Relaxed structures from a DFT study of these cases:
- the reaction Y(hfac)* + F* + Hhfac(g) → Y(hfac)2* + HF(g) at a top Y atom (originally bonded to 3 O and 3 F) on fluorinated bixbyite Y2O3(111), with 3.1 F per nm²
- the reaction Y* + 3 F* + 2 Hhfac(g) → Y vacancy + YF(hfac)2(g) + 2 HF(g) at a top Y atom (originally bonded to 3 O and 3 F) on fluorinated bixbyite Y2O3(111), with 3.1 F per nm²
- the reaction Y* + 3 F* → Y vacancy + YF3(g) at a top Y atom (originally bonded to 3 O and 3 F) on fluorinated bixbyite Y2O3(111), with 3.1 F per nm²
- the reaction Y(hfac)2* + F* → Y vacancy + YF(hfac)2(g) at a top Y atom (originally bonded to 3 O and 3 F) on fluorinated bixbyite Y2O3(111), with 3.1 F per nm²
- a top Y atom (originally bonded to 3 O and 3 F) carrying 2 hfac (the surface has 2 F fewer) on fluorinated bixbyite Y2O3(111), with 3.1 F per nm²
- a top Y atom (originally bonded to 3 O and 3 F) carrying 1 hfac (the surface has 1 F fewer) on fluorinated bixbyite Y2O3(111), with 3.1 F per nm²

They can include metastable forms and reference structures, such as a clean host or a free molecule. Learned potentials proposed many of the starting structures, and made any amorphous part.

A slab (C10F22H2O70Y48), relaxed in r2SCAN+rVV10 with the first 43 atoms held:
152
Lattice="14.9658 0 0 -7.4829 12.9608 0 0 0 27.5" pbc="T T F"
F 4.047 0.017 6.001
F 12.923 3.493 6
F 5.474 9.456 6.006
F 0.049 6.609 6.212
F -1.782 9.61 6.212
F 1.732 9.696 6.212
O 3.622 6.319 6.573
O -3.82 6.661 6.574
O 0.197 12.935 6.573
O 10.936 0.109 6.799
O 9.258 3.16 6.781
O 2.113 3.43 6.799
O 5.593 3.358 6.781
O 7.597 6.435 6.781
O 9.4 9.412 6.8
Y -1.973 5.538 7.064
Y 3.67 8.479 7.064
Y -1.698 11.896 7.064
Y 3.773 2.04 7.223
Y 7.346 2.067 7.154
Y 11.31 2.242 7.223
Y 9.499 5.325 7.154
Y 5.602 5.561 7.154
Y 7.366 8.671 7.223
Y 0 8.637 7.348
Y 1.765 5.469 7.401
Y -3.626 8.694 7.401
Y 1.86 11.75 7.401
Y 0.272 2.369 7.498
Y -5.563 11.536 7.499
Y 5.291 12.004 7.497
O 1.866 0.789 7.745
O 13.347 1.215 7.743
O 7.237 10.947 7.746
O 5.519 0.789 8.097
O 11.52 4.381 8.097
O -0.263 4.499 8.07
O 5.409 7.783 8.095
O 3.713 10.479 8.072
O -3.451 10.934 8.072
O -1.658 7.551 8.281
O 1.77 7.746 8.28
O -0.112 10.617 8.281
O 7.564 2.316 9.306
O 5.656 5.224 9.311
O 9.15 5.395 9.29
O 11.038 1.93 9.467
O 3.629 2.432 9.498
O 7.765 8.595 9.462
O 2.056 5.158 9.626
O -4.037 8.601 9.601
O 1.996 12.146 9.616
O 0.248 2.137 9.715
O -5.751 11.667 9.721
O 5.503 12.102 9.722
Y 2.09 0.923 10.124
Y 13.11 1.349 10.109
Y 7.239 10.673 10.115
Y 5.616 1.349 10.195
Y 10.964 4.2 10.168
Y 5.848 7.421 10.172
Y 0.019 4.324 10.288
Y 7.46 4.318 10.343
Y -3.728 10.769 10.281
Y 3.733 10.8 10.299
Y 9.337 7.296 10.445
Y 9.136 1.219 10.466
Y 3.954 4.428 10.535
Y 1.877 7.284 10.516
Y -2.113 7.681 10.497
Y 0.241 10.94 10.509
O 12.934 3.492 10.916
O -0.219 6.498 10.867
O 1.987 9.499 10.897
O -1.719 9.898 10.856
O 5.487 9.466 10.991
O -3.469 12.951 10.953
O 7.192 0.061 11.178
O 11.31 6.19 11.158
O 3.963 6.711 11.17
O 5.758 3.255 11.402
O 9.252 3.396 11.369
O 7.39 6.329 11.354
O 13.251 0.906 12.406
O 1.566 1.094 12.423
O 7.598 11.021 12.374
O 0.279 4.097 12.48
O 9.464 7.822 12.53
O -3.989 10.561 12.465
O 3.752 11.157 12.497
O 9.551 0.845 12.557
O 3.357 4.383 12.717
O -1.852 7.809 12.813
O 0.228 10.642 12.823
O 1.679 7.403 12.88
Y -1.832 3.212 13.089
Y -0.247 6.266 13.1
Y 2.188 9.657 13.132
Y -1.923 10.003 13.098
Y -3.81 12.849 13.142
Y 5.641 9.883 13.194
Y 3.785 6.524 13.346
Y -3.757 6.594 13.397
Y 0.109 12.904 13.409
Y 9.341 3.071 13.52
Y 7.665 6.576 13.505
Y 7.488 12.905 13.452
Y 11.318 0.166 13.568
Y 1.942 3.024 13.6
Y 5.484 3.336 13.571
Y 9.205 9.683 13.554
O 3.902 1.909 13.829
O -2.087 5.219 13.808
O 4.027 8.622 13.849
O -1.91 12.115 13.825
O 7.355 2.18 13.904
O 9.406 5.271 13.888
O 5.743 5.537 13.866
O 11.335 2.353 14.008
O 7.285 8.664 14
F -5.485 11.849 14.25
F 5.667 11.833 14.403
F -3.973 8.632 14.59
F 2.022 12.007 14.562
O -0.383 2.517 14.82
O 1.099 5.006 14.932
F -0.152 7.309 15.655
O 0.567 0.275 15.772
O 2.228 2.642 15.903
C -0.691 2.891 15.985
C 0.438 5.066 16.002
F 12.881 0.939 16.113
F 4.74 3.414 16.176
F 8.241 10.558 16.199
C 2.96 1.824 16.49
C -6.011 12.826 16.528
C -0.322 4.078 16.619
C 0.427 6.482 16.596
F 5.311 1.422 16.821
C 13.317 1.996 16.808
F 1.664 6.942 16.79
C 2.653 0.518 16.891
C 4.352 2.341 16.922
C -6.258 11.426 17.135
F 12.248 2.693 17.214
H -4.106 12.942 17.486
H -0.769 4.298 17.577
F -0.262 6.621 17.718
F -5.167 10.869 17.672
F 13.943 1.541 17.903
F 7.769 11.507 18.085
F 4.314 2.765 18.195

A slab (C10F22H2O70Y48), relaxed in r2SCAN+rVV10 with the first 43 atoms held:
152
Lattice="14.9658 0 0 -7.4829 12.9608 0 0 0 27.5" pbc="T T F"
F 4.047 0.017 6.001
F 12.923 3.493 6
F 5.474 9.456 6.006
F 0.049 6.609 6.212
F -1.782 9.61 6.212
F 1.732 9.696 6.212
O 3.622 6.319 6.573
O -3.82 6.661 6.574
O 0.197 12.935 6.573
O 10.936 0.109 6.799
O 9.258 3.16 6.781
O 2.113 3.43 6.799
O 5.593 3.358 6.781
O 7.597 6.435 6.781
O 9.4 9.412 6.8
Y -1.973 5.538 7.064
Y 3.67 8.479 7.064
Y -1.698 11.896 7.064
Y 3.773 2.04 7.223
Y 7.346 2.067 7.154
Y 11.31 2.242 7.223
Y 9.499 5.325 7.154
Y 5.602 5.561 7.154
Y 7.366 8.671 7.223
Y 0 8.637 7.348
Y 1.765 5.469 7.401
Y -3.626 8.694 7.401
Y 1.86 11.75 7.401
Y 0.272 2.369 7.498
Y -5.563 11.536 7.499
Y 5.291 12.004 7.497
O 1.866 0.789 7.745
O 13.347 1.215 7.743
O 7.237 10.947 7.746
O 5.519 0.789 8.097
O 11.52 4.381 8.097
O -0.263 4.499 8.07
O 5.409 7.783 8.095
O 3.713 10.479 8.072
O -3.451 10.934 8.072
O -1.658 7.551 8.281
O 1.77 7.746 8.28
O -0.112 10.617 8.281
O 7.564 2.316 9.306
O 5.656 5.224 9.311
O 9.15 5.396 9.29
O 11.038 1.931 9.467
O 3.629 2.433 9.498
O 7.765 8.595 9.462
O 2.057 5.158 9.626
O -4.037 8.601 9.601
O 1.996 12.146 9.616
O 0.248 2.137 9.715
O -5.751 11.667 9.721
O 5.503 12.102 9.722
Y 2.09 0.923 10.124
Y 13.11 1.349 10.109
Y 7.239 10.673 10.115
Y 5.616 1.349 10.195
Y 10.965 4.2 10.168
Y 5.849 7.422 10.172
Y 0.019 4.324 10.288
Y 7.461 4.318 10.343
Y -3.728 10.769 10.281
Y 3.733 10.8 10.299
Y 9.337 7.297 10.445
Y 9.136 1.22 10.466
Y 3.955 4.428 10.535
Y 1.877 7.283 10.516
Y -2.113 7.681 10.497
Y 0.241 10.94 10.509
O 12.934 3.492 10.916
O -0.22 6.498 10.867
O 1.987 9.498 10.897
O -1.72 9.899 10.856
O 5.487 9.466 10.991
O -3.469 12.95 10.952
O 7.192 0.061 11.178
O 11.31 6.191 11.158
O 3.963 6.711 11.17
O 5.759 3.255 11.402
O 9.253 3.396 11.368
O 7.391 6.33 11.355
O 13.251 0.905 12.405
O 1.565 1.094 12.422
O 7.597 11.021 12.375
O 0.279 4.096 12.48
O 9.464 7.824 12.531
O -3.99 10.561 12.465
O 3.751 11.157 12.497
O 9.551 0.845 12.557
O 3.357 4.383 12.716
O -1.851 7.809 12.813
O 0.229 10.642 12.824
O 1.679 7.402 12.881
Y -1.831 3.212 13.088
Y -0.247 6.265 13.1
Y 2.188 9.656 13.132
Y -1.923 10.003 13.099
Y -3.809 12.85 13.141
Y 5.641 9.883 13.194
Y 3.786 6.524 13.346
Y -3.756 6.595 13.397
Y 0.109 12.905 13.409
Y 9.341 3.072 13.52
Y 7.666 6.577 13.505
Y 7.487 12.906 13.454
Y 11.317 0.166 13.568
Y 1.943 3.023 13.598
Y 5.485 3.337 13.571
Y 9.205 9.685 13.556
O 3.903 1.91 13.827
O -2.087 5.218 13.808
O 4.027 8.621 13.849
O -1.91 12.115 13.825
O 7.356 2.181 13.904
O 9.407 5.271 13.888
O 5.744 5.537 13.866
O 11.335 2.354 14.008
O 7.285 8.665 14.001
F -5.486 11.853 14.247
F 5.667 11.832 14.403
F -3.97 8.633 14.589
F 2.021 12.011 14.563
O -0.384 2.503 14.817
O 1.097 4.998 14.933
F -0.151 7.3 15.655
O 0.559 0.256 15.782
O 2.218 2.626 15.899
C -0.694 2.878 15.982
C 0.433 5.055 16.001
F 12.876 0.927 16.108
F 4.723 3.413 16.176
F 8.281 10.532 16.206
C 2.953 1.813 16.491
C -6.016 12.813 16.539
C -0.327 4.066 16.615
C 0.419 6.47 16.598
F 5.307 1.418 16.803
C 13.312 1.984 16.803
F 1.655 6.927 16.802
C 2.648 0.508 16.898
C 4.345 2.334 16.917
C -6.262 11.415 17.15
F 12.242 2.683 17.206
H -4.111 12.937 17.496
H -0.777 4.285 17.572
F -0.279 6.608 17.715
F -5.181 10.879 17.727
F 13.934 1.53 17.901
F 7.733 11.489 18.067
F 4.314 2.749 18.193

A slab (C10F22H2O70Y48), relaxed in r2SCAN+rVV10 with the first 43 atoms held:
152
Lattice="14.9658 0 0 -7.4829 12.9608 0 0 0 27.5" pbc="T T F"
F 4.047 0.017 6.001
F 12.923 3.493 6
F 5.474 9.456 6.006
F 0.049 6.609 6.212
F -1.782 9.61 6.212
F 1.732 9.696 6.212
O 3.622 6.319 6.573
O -3.82 6.661 6.574
O 0.197 12.935 6.573
O 10.936 0.109 6.799
O 9.258 3.16 6.781
O 2.113 3.43 6.799
O 5.593 3.358 6.781
O 7.597 6.435 6.781
O 9.4 9.412 6.8
Y -1.973 5.538 7.064
Y 3.67 8.479 7.064
Y -1.698 11.896 7.064
Y 3.773 2.04 7.223
Y 7.346 2.067 7.154
Y 11.31 2.242 7.223
Y 9.499 5.325 7.154
Y 5.602 5.561 7.154
Y 7.366 8.671 7.223
Y 0 8.637 7.348
Y 1.765 5.469 7.401
Y -3.626 8.694 7.401
Y 1.86 11.75 7.401
Y 0.272 2.369 7.498
Y -5.563 11.536 7.499
Y 5.291 12.004 7.497
O 1.866 0.789 7.745
O 13.347 1.215 7.743
O 7.237 10.947 7.746
O 5.519 0.789 8.097
O 11.52 4.381 8.097
O -0.263 4.499 8.07
O 5.409 7.783 8.095
O 3.713 10.479 8.072
O -3.451 10.934 8.072
O -1.658 7.551 8.281
O 1.77 7.746 8.28
O -0.112 10.617 8.281
O 7.581 2.319 9.291
O 5.701 5.243 9.289
O 9.176 5.421 9.295
O 11.048 1.94 9.468
O 3.634 2.423 9.464
O 7.764 8.593 9.466
O 2.029 5.146 9.617
O -4.028 8.61 9.618
O 1.998 12.151 9.613
O 0.238 2.132 9.722
O -5.748 11.669 9.719
O 5.506 12.104 9.718
Y 2.101 0.924 10.106
Y 13.098 1.34 10.125
Y 7.238 10.671 10.104
Y 5.627 1.34 10.18
Y 10.981 4.211 10.18
Y 5.831 7.42 10.183
Y 0.008 4.309 10.3
Y 7.486 4.326 10.319
Y -3.734 10.782 10.299
Y 3.732 10.812 10.298
Y 3.977 4.434 10.43
Y 9.141 1.225 10.451
Y 1.87 7.294 10.509
Y 9.339 7.316 10.47
Y -2.099 7.682 10.519
Y 0.24 10.94 10.519
O -0.228 6.456 10.901
O 1.992 9.519 10.887
O -1.738 9.906 10.888
O 4.015 0.013 10.98
O 12.923 3.468 10.996
O 5.486 9.471 10.986
O 3.927 6.693 11.141
O 7.19 0.06 11.151
O 11.318 6.205 11.182
O 5.796 3.241 11.346
O 9.263 3.414 11.354
O 7.39 6.33 11.361
O 7.59 11.037 12.349
O 13.233 0.857 12.432
O 1.597 1.108 12.381
O 9.526 0.879 12.54
O 0.245 4.049 12.538
O 3.468 4.287 12.525
O -4.039 10.633 12.506
O 3.78 11.19 12.496
O 9.47 7.864 12.563
O 1.629 7.476 12.82
O -1.815 7.802 12.843
O 0.229 10.649 12.838
Y -0.199 6.224 13.138
Y 2.192 9.634 13.133
Y -1.943 10.011 13.125
Y -1.823 3.173 13.164
Y 5.625 9.831 13.179
Y -3.836 12.893 13.184
Y 3.649 6.413 13.366
Y -3.74 6.607 13.409
Y -7.455 12.941 13.378
Y 0.057 12.945 13.395
Y 2.027 3.097 13.511
Y 9.325 3.097 13.504
Y 5.481 3.344 13.495
Y 7.633 6.564 13.507
Y 11.189 0.152 13.644
Y 9.183 9.731 13.588
O 4.049 8.511 13.747
O -2.07 5.199 13.838
O -1.941 12.132 13.828
O 7.338 2.214 13.883
O 9.402 5.295 13.892
O 5.698 5.506 13.889
O 3.868 1.964 13.974
O 11.299 2.379 14.02
O 7.27 8.64 13.995
F -5.558 12.041 14.387
F 1.838 5.273 14.461
F -3.898 8.699 14.557
F 1.798 12.258 14.629
O 0.284 2.102 14.92
O 6.843 11.253 15.021
O 4.136 11.004 15.068
O 13.007 0.567 15.269
F 2.112 9.554 15.874
C 4.348 10.373 16.115
C 0.135 2.26 16.182
F 2.335 3.134 16.172
F 8.992 9.986 16.233
C 6.736 10.739 16.17
C 13.004 1.083 16.396
F 10.731 0.425 16.549
C 3.121 9.707 16.772
C 5.588 10.233 16.761
C 1.191 3.121 16.892
C -0.904 1.815 16.963
F 0.77 4.383 17.022
C 8.053 10.668 16.952
F -6.431 11.897 17.164
C 11.741 0.928 17.264
F 3.402 8.498 17.264
H 5.651 9.716 17.705
F 11.354 2.099 17.778
F 2.646 10.462 17.768
H -0.948 2.104 18.003
F 1.486 2.655 18.106
F 7.949 10.052 18.128
F 11.985 0.09 18.288

A slab (C10F22H2O70Y48), relaxed in r2SCAN+rVV10 with the first 43 atoms held:
152
Lattice="14.9658 0 0 -7.4829 12.9608 0 0 0 27.5" pbc="T T F"
F 4.047 0.017 6.001
F 12.923 3.493 6
F 5.474 9.456 6.006
F 0.049 6.609 6.212
F -1.782 9.61 6.212
F 1.732 9.696 6.212
O 3.622 6.319 6.573
O -3.82 6.661 6.574
O 0.197 12.935 6.573
O 10.936 0.109 6.799
O 9.258 3.16 6.781
O 2.113 3.43 6.799
O 5.593 3.358 6.781
O 7.597 6.435 6.781
O 9.4 9.412 6.8
Y -1.973 5.538 7.064
Y 3.67 8.479 7.064
Y -1.698 11.896 7.064
Y 3.773 2.04 7.223
Y 7.346 2.067 7.154
Y 11.31 2.242 7.223
Y 9.499 5.325 7.154
Y 5.602 5.561 7.154
Y 7.366 8.671 7.223
Y 0 8.637 7.348
Y 1.765 5.469 7.401
Y -3.626 8.694 7.401
Y 1.86 11.75 7.401
Y 0.272 2.369 7.498
Y -5.563 11.536 7.499
Y 5.291 12.004 7.497
O 1.866 0.789 7.745
O 13.347 1.215 7.743
O 7.237 10.947 7.746
O 5.519 0.789 8.097
O 11.52 4.381 8.097
O -0.263 4.499 8.07
O 5.409 7.783 8.095
O 3.713 10.479 8.072
O -3.451 10.934 8.072
O -1.658 7.551 8.281
O 1.77 7.746 8.28
O -0.112 10.617 8.281
O 7.568 2.311 9.308
O 5.68 5.235 9.302
O 9.16 5.399 9.29
O 11.031 1.933 9.464
O 3.636 2.431 9.489
O 7.768 8.599 9.456
O 2.048 5.159 9.622
O -4.031 8.605 9.602
O 1.995 12.137 9.624
O 0.248 2.137 9.712
O -5.748 11.664 9.715
O 5.495 12.099 9.716
Y 2.098 0.92 10.111
Y 13.102 1.35 10.098
Y 7.238 10.677 10.104
Y 5.614 1.348 10.206
Y 10.968 4.201 10.171
Y 5.853 7.425 10.17
Y 0.018 4.313 10.293
Y 7.47 4.321 10.34
Y -3.73 10.776 10.281
Y 3.732 10.793 10.302
Y 9.338 7.303 10.438
Y 9.136 1.215 10.471
Y 3.968 4.436 10.494
Y 1.874 7.274 10.525
Y -2.111 7.68 10.498
Y 0.238 10.933 10.515
O 12.931 3.489 10.936
O -0.224 6.482 10.886
O 1.983 9.487 10.919
O -1.731 9.897 10.87
O 5.495 9.47 10.99
O -3.471 12.945 10.963
O 7.19 0.052 11.181
O 11.307 6.199 11.158
O 3.96 6.734 11.155
O 7.405 6.341 11.347
O 5.775 3.266 11.391
O 9.257 3.393 11.367
O 13.221 0.887 12.352
O 1.572 1.082 12.372
O 7.608 11.037 12.352
O 0.265 4.062 12.507
O 9.461 7.85 12.525
O -4.016 10.597 12.482
O 3.759 11.149 12.509
O 9.542 0.834 12.567
O 3.371 4.404 12.615
O -1.85 7.804 12.823
O 0.215 10.633 12.831
O 1.666 7.358 12.939
Y -1.836 3.187 13.11
Y -0.273 6.243 13.114
Y -1.937 10.004 13.108
Y 2.187 9.654 13.15
Y 5.645 9.884 13.188
Y -3.854 12.837 13.163
Y 3.809 6.505 13.344
Y -3.769 6.603 13.389
Y 0.09 12.902 13.408
Y 7.477 12.947 13.392
Y 2.022 3.03 13.542
Y 9.327 3.077 13.517
Y 7.677 6.604 13.498
Y 9.196 9.716 13.541
Y 11.313 0.16 13.576
Y 5.495 3.36 13.562
O 3.95 1.902 13.728
O -2.123 5.204 13.799
O 5.771 5.565 13.814
O 4.034 8.614 13.837
O -1.935 12.11 13.832
O 7.35 2.179 13.902
O 9.4 5.284 13.886
O 11.308 2.357 14.006
O 7.299 8.697 14.035
F 5.742 11.821 14.395
F -5.635 11.892 14.392
F -3.961 8.662 14.573
F 2.017 11.964 14.551
O -0.961 1.809 14.936
O 0.56 4.393 15.083
O 1.59 1.568 15.344
O 3.272 3.996 15.403
F -0.166 6.85 15.696
C 13.571 2.301 16.017
C -0.237 4.494 16.034
F 12.052 0.432 16.121
F 5.861 3.774 16.433
C 2.059 1.493 16.498
C 3.55 3.461 16.504
C -1.094 3.533 16.588
C -0.247 5.895 16.681
C 12.548 1.473 16.829
F -6.988 12.686 16.792
C 2.982 2.344 17.118
F 11.512 2.212 17.23
C 4.768 4.105 17.181
F 4.682 5.436 17.194
C 1.607 0.262 17.312
F -4.921 12.279 17.308
F -1.329 6.17 17.399
H -1.66 3.82 17.462
F 0.831 6.06 17.452
F 13.129 0.957 17.919
H 3.322 2.081 18.108
F 5 3.688 18.427
F 1.35 0.576 18.59

A slab (C10F22H2O70Y48), relaxed in r2SCAN+rVV10 with the first 43 atoms held:
152
Lattice="14.9658 0 0 -7.4829 12.9608 0 0 0 27.5" pbc="T T F"
F 4.047 0.017 6.001
F 12.923 3.493 6
F 5.474 9.456 6.006
F 0.049 6.609 6.212
F -1.782 9.61 6.212
F 1.732 9.696 6.212
O 3.622 6.319 6.573
O -3.82 6.661 6.574
O 0.197 12.935 6.573
O 10.936 0.109 6.799
O 9.258 3.16 6.781
O 2.113 3.43 6.799
O 5.593 3.358 6.781
O 7.597 6.435 6.781
O 9.4 9.412 6.8
Y -1.973 5.538 7.064
Y 3.67 8.479 7.064
Y -1.698 11.896 7.064
Y 3.773 2.04 7.223
Y 7.346 2.067 7.154
Y 11.31 2.242 7.223
Y 9.499 5.325 7.154
Y 5.602 5.561 7.154
Y 7.366 8.671 7.223
Y 0 8.637 7.348
Y 1.765 5.469 7.401
Y -3.626 8.694 7.401
Y 1.86 11.75 7.401
Y 0.272 2.369 7.498
Y -5.563 11.536 7.499
Y 5.291 12.004 7.497
O 1.866 0.789 7.745
O 13.347 1.215 7.743
O 7.237 10.947 7.746
O 5.519 0.789 8.097
O 11.52 4.381 8.097
O -0.263 4.499 8.07
O 5.409 7.783 8.095
O 3.713 10.479 8.072
O -3.451 10.934 8.072
O -1.658 7.551 8.281
O 1.77 7.746 8.28
O -0.112 10.617 8.281
O 7.568 2.311 9.309
O 5.678 5.235 9.303
O 9.159 5.399 9.29
O 11.031 1.933 9.465
O 3.636 2.432 9.49
O 7.769 8.599 9.456
O 2.049 5.159 9.623
O -4.031 8.603 9.602
O 1.994 12.137 9.624
O 0.247 2.137 9.712
O -5.748 11.664 9.714
O 5.495 12.099 9.716
Y 2.098 0.92 10.111
Y 13.102 1.349 10.098
Y 7.239 10.678 10.104
Y 5.613 1.349 10.206
Y 10.967 4.2 10.171
Y 5.853 7.426 10.169
Y 0.02 4.312 10.293
Y 7.468 4.321 10.341
Y -3.73 10.775 10.28
Y 3.732 10.793 10.301
Y 9.338 7.302 10.438
Y 9.135 1.214 10.472
Y 3.967 4.436 10.499
Y 1.874 7.276 10.525
Y -2.112 7.679 10.498
Y 0.236 10.932 10.516
O 12.932 3.49 10.934
O -0.224 6.481 10.885
O 1.982 9.489 10.919
O -1.733 9.896 10.869
O 5.496 9.471 10.989
O -3.471 12.945 10.961
O 7.188 0.052 11.181
O 11.306 6.197 11.159
O 3.96 6.735 11.153
O 7.404 6.341 11.348
O 5.774 3.267 11.393
O 9.257 3.393 11.368
O 13.222 0.888 12.354
O 1.57 1.083 12.371
O 7.609 11.04 12.353
O 0.264 4.06 12.51
O 9.461 7.849 12.525
O -4.019 10.597 12.479
O 3.761 11.152 12.505
O 9.54 0.831 12.568
O 3.368 4.408 12.625
O -1.85 7.802 12.82
O 0.212 10.631 12.83
O 1.667 7.361 12.938
Y -1.839 3.188 13.107
Y -0.271 6.243 13.114
Y -1.941 10.001 13.11
Y 2.188 9.66 13.151
Y 5.647 9.887 13.186
Y -3.854 12.836 13.16
Y 3.81 6.513 13.341
Y -3.768 6.602 13.389
Y 0.087 12.9 13.406
Y 7.478 12.95 13.397
Y 2.019 3.028 13.548
Y 9.325 3.077 13.517
Y 7.676 6.603 13.499
Y 9.195 9.716 13.539
Y 11.314 0.159 13.574
Y 5.494 3.361 13.566
O 3.95 1.901 13.722
O -2.123 5.205 13.8
O 5.768 5.567 13.817
O 4.035 8.62 13.834
O -1.937 12.107 13.832
O 7.349 2.176 13.901
O 9.399 5.283 13.887
O 11.306 2.356 14.005
O 7.299 8.698 14.034
F 5.74 11.823 14.394
F -5.632 11.889 14.39
F 2.02 11.95 14.544
F -3.951 8.669 14.566
O -0.964 1.827 14.936
O 0.557 4.42 15.09
O 1.57 1.541 15.329
O 3.264 3.947 15.432
F -0.178 6.877 15.679
C 13.566 2.319 16.016
C -0.255 4.521 16.029
F 12.067 0.436 16.126
F 5.865 3.691 16.387
C 2.037 1.436 16.482
C 3.554 3.381 16.514
C -1.107 3.553 16.584
C -0.301 5.927 16.665
F -7.046 12.657 16.743
C 12.544 1.489 16.828
C 2.979 2.258 17.111
F 11.496 2.221 17.212
C 4.794 3.992 17.183
C 1.554 0.208 17.282
F 4.715 5.321 17.255
F -1.417 6.2 17.328
F -4.994 12.207 17.289
H -1.68 3.842 17.453
F 0.738 6.103 17.486
F 13.12 0.991 17.93
H 3.324 1.97 18.093
F 5.064 3.52 18.4
F 1.284 0.523 18.557

A slab (C10F22H2O70Y48), relaxed in r2SCAN+rVV10 with the first 43 atoms held:
152
Lattice="14.9658 0 0 -7.4829 12.9608 0 0 0 27.5" pbc="T T F"
F 4.047 0.017 6.001
F 12.923 3.493 6
F 5.474 9.456 6.006
F 0.049 6.609 6.212
F -1.782 9.61 6.212
F 1.732 9.696 6.212
O 3.622 6.319 6.573
O -3.82 6.661 6.574
O 0.197 12.935 6.573
O 10.936 0.109 6.799
O 9.258 3.16 6.781
O 2.113 3.43 6.799
O 5.593 3.358 6.781
O 7.597 6.435 6.781
O 9.4 9.412 6.8
Y -1.973 5.538 7.064
Y 3.67 8.479 7.064
Y -1.698 11.896 7.064
Y 3.773 2.04 7.223
Y 7.346 2.067 7.154
Y 11.31 2.242 7.223
Y 9.499 5.325 7.154
Y 5.602 5.561 7.154
Y 7.366 8.671 7.223
Y 0 8.637 7.348
Y 1.765 5.469 7.401
Y -3.626 8.694 7.401
Y 1.86 11.75 7.401
Y 0.272 2.369 7.498
Y -5.563 11.536 7.499
Y 5.291 12.004 7.497
O 1.866 0.789 7.745
O 13.347 1.215 7.743
O 7.237 10.947 7.746
O 5.519 0.789 8.097
O 11.52 4.381 8.097
O -0.263 4.499 8.07
O 5.409 7.783 8.095
O 3.713 10.479 8.072
O -3.451 10.934 8.072
O -1.658 7.551 8.281
O 1.77 7.746 8.28
O -0.112 10.617 8.281
O 7.567 2.311 9.308
O 5.678 5.235 9.302
O 9.159 5.399 9.289
O 11.032 1.933 9.465
O 3.636 2.432 9.49
O 7.768 8.6 9.456
O 2.048 5.159 9.624
O -4.031 8.604 9.601
O 1.995 12.137 9.624
O 0.248 2.138 9.712
O -5.748 11.663 9.714
O 5.495 12.099 9.716
Y 2.098 0.92 10.111
Y 13.102 1.35 10.098
Y 7.239 10.678 10.105
Y 5.613 1.349 10.205
Y 10.967 4.2 10.171
Y 5.852 7.426 10.169
Y 0.018 4.313 10.293
Y 7.468 4.321 10.34
Y -3.729 10.775 10.28
Y 3.732 10.793 10.302
Y 9.337 7.303 10.437
Y 9.135 1.214 10.472
Y 3.968 4.436 10.497
Y 1.873 7.275 10.526
Y -2.112 7.68 10.498
Y 0.237 10.932 10.516
O 12.932 3.489 10.935
O -0.224 6.482 10.886
O 1.983 9.488 10.919
O -1.731 9.896 10.868
O 5.496 9.471 10.989
O -3.471 12.945 10.961
O 7.189 0.052 11.18
O 11.306 6.198 11.157
O 3.96 6.735 11.154
O 7.404 6.341 11.347
O 5.774 3.267 11.392
O 9.256 3.393 11.366
O 13.224 0.889 12.353
O 1.572 1.081 12.369
O 7.608 11.041 12.354
O 0.265 4.061 12.507
O 9.46 7.848 12.524
O -4.017 10.596 12.479
O 3.761 11.152 12.506
O 9.541 0.832 12.567
O 3.37 4.407 12.622
O -1.851 7.802 12.821
O 0.212 10.631 12.831
O 1.666 7.359 12.94
Y -1.838 3.187 13.109
Y -0.274 6.242 13.114
Y -1.94 10.003 13.109
Y 2.188 9.659 13.151
Y 5.648 9.888 13.187
Y -3.854 12.837 13.159
Y 3.809 6.511 13.342
Y -3.77 6.602 13.388
Y 0.089 12.9 13.406
Y 7.48 12.951 13.401
Y 2.019 3.028 13.543
Y 9.324 3.077 13.516
Y 7.675 6.604 13.499
Y 9.196 9.716 13.54
Y 11.314 0.161 13.576
Y 5.494 3.36 13.565
O 3.949 1.901 13.724
O -2.126 5.203 13.795
O 5.769 5.566 13.818
O 4.036 8.619 13.834
O -1.936 12.108 13.83
O 7.349 2.176 13.901
O 9.397 5.284 13.886
O 11.305 2.357 14.003
O 7.3 8.698 14.035
F 5.741 11.822 14.395
F -5.628 11.886 14.389
F 2.019 11.954 14.545
F -3.955 8.666 14.567
O -0.982 1.808 14.94
O 0.541 4.388 15.088
O 1.559 1.534 15.315
O 3.253 3.951 15.425
F -0.196 6.849 15.69
C 13.547 2.301 16.019
C -0.26 4.493 16.035
F 12.031 0.43 16.121
F 5.846 3.7 16.403
C 2.022 1.436 16.472
C 3.535 3.387 16.51
C -1.119 3.533 16.589
C -0.276 5.896 16.678
F -7.049 12.644 16.73
C 12.524 1.472 16.831
C 2.957 2.264 17.103
F 11.486 2.209 17.231
C 4.768 4.001 17.188
C 1.543 0.207 17.273
F 4.686 5.33 17.257
F -4.997 12.214 17.29
F -1.361 6.169 17.391
H -1.688 3.823 17.46
F 0.799 6.068 17.452
F 13.104 0.955 17.921
H 3.297 1.979 18.088
F 5.027 3.531 18.408
F 1.263 0.525 18.546

A molecule (C10F13H2O4Y), relaxed in r2SCAN+rVV10:
30
C10F13H2O4Y
Y 0.009 -0.568 -1.359
F 0.022 -1.326 -3.184
O -0.539 -2.122 0.168
C -1.553 -2.345 0.88
C -1.418 -3.58 1.785
F -0.378 -3.422 2.612
F -1.198 -4.668 1.039
F -2.51 -3.798 2.527
C -2.732 -1.601 0.917
C -2.9 -0.481 0.104
C -4.223 0.3 0.171
F -3.982 1.564 0.54
F -5.091 -0.229 1.041
F -4.801 0.319 -1.035
O -2.07 -0.006 -0.713
H -3.529 -1.903 1.576
O 2.076 -0.494 -0.481
C 2.9 0.426 -0.236
C 4.217 -0.071 0.383
F 5.08 0.923 0.625
F 3.965 -0.693 1.541
F 4.807 -0.943 -0.441
C 2.729 1.79 -0.465
C 1.554 2.281 -1.033
C 1.416 3.792 -1.281
F 1.224 4.022 -2.585
F 2.497 4.479 -0.892
F 0.359 4.266 -0.611
O 0.546 1.614 -1.385
H 3.52 2.474 -0.208
